Relaxed structures: P4/mmm CoPt(100) on F-43m AlP(110)

2 cells of CoPt(100) on 1 of AlP(110), with [001] along [1-10]; the film is strained by +4.1% and +2.2% in the plane and −3.5% along its normal. The learned potential PET-MAD placed the film on the substrate, for up to three pairs of terminations. DFT then relaxed up to 6 Å on each side of the interface, with the rest of the substrate held and the rest of the film rigid, and the same atoms of each slab alone.

The interface (10 Al, 10 Co, 10 P and 10 Pt atoms), relaxed in r2SCAN+rVV10:
40
Lattice="3.8633 0 0 0 5.4636 0 0 0 44.8" pbc="T T F"
P 3.858 1.223 7.079
Al 1.927 2.326 7.687
Al 3.863 0.003 9.102
P 1.93 4.099 9.196
P 0 1.342 11.095
Al 1.933 2.717 11.134
Al 0 0 13.041
P 1.932 4.098 13.041
P 0 1.366 14.973
Al 1.932 2.732 14.973
Al 0 0 16.905
P 1.932 4.098 16.905
P 0 1.366 18.837
Al 1.932 2.732 18.837
P 1.93 4.122 20.743
Al 3.862 0.018 20.793
Al 1.928 2.728 22.629
P 3.86 1.379 22.743
P 1.923 4.086 24.535
Al 3.857 0.168 24.807
Co 1.926 2.535 26.231
Co 1.926 5.313 26.307
Pt 3.858 1.228 27.248
Pt 3.858 3.944 27.337
Co 1.926 2.636 28.726
Co 1.926 5.38 28.712
Pt 3.857 1.279 29.949
Pt 3.857 4.013 29.973
Co 1.926 2.646 31.302
Co 1.926 5.378 31.302
Pt 3.857 1.28 32.591
Pt 3.857 4.012 32.591
Co 1.926 2.646 33.88
Co 1.926 5.378 33.88
Pt 3.857 1.28 35.17
Pt 3.857 4.012 35.17
Co 1.926 2.646 36.459
Co 1.926 5.378 36.459
Pt 3.857 1.28 37.748
Pt 3.857 4.012 37.748

The strained slab of P4/mmm CoPt(100) alone (10 Co and 10 Pt atoms), relaxed in r2SCAN+rVV10:
20
Lattice="3.8633 0 0 0 5.4636 0 0 0 25.6" pbc="T T F"
Co 1.925 2.636 7.212
Co 1.925 5.367 7.212
Pt 3.857 1.267 8.133
Pt 3.857 3.999 8.133
Co 1.925 2.623 9.605
Co 1.925 5.355 9.605
Pt 3.857 1.271 10.825
Pt 3.857 4.003 10.825
Co 1.925 2.616 12.155
Co 1.925 5.348 12.155
Pt 3.857 1.25 13.445
Pt 3.857 3.982 13.445
Co 1.925 2.616 14.734
Co 1.925 5.348 14.734
Pt 3.857 1.25 16.023
Pt 3.857 3.982 16.023
Co 1.925 2.616 17.313
Co 1.925 5.348 17.313
Pt 3.857 1.25 18.602
Pt 3.857 3.982 18.602

The strained slab of P4/mmm CoPt(100) alone (10 Co and 10 Pt atoms), relaxed in r2SCAN+rVV10:
20
Lattice="3.8633 0 0 0 5.4636 0 0 0 25.6" pbc="T T F"
Pt 1.892 2.693 6.949
Pt 1.892 5.424 6.949
Co 3.824 1.328 8.232
Co 3.824 4.059 8.232
Pt 1.892 2.695 9.549
Pt 1.892 5.427 9.549
Co 3.824 1.328 10.883
Co 3.824 4.06 10.883
Pt 1.892 2.693 12.155
Pt 1.892 5.425 12.155
Co 3.824 1.327 13.445
Co 3.824 4.059 13.445
Pt 1.892 2.693 14.734
Pt 1.892 5.425 14.734
Co 3.824 1.327 16.023
Co 3.824 4.059 16.023
Pt 1.892 2.693 17.313
Pt 1.892 5.425 17.313
Co 3.824 1.327 18.602
Co 3.824 4.059 18.602
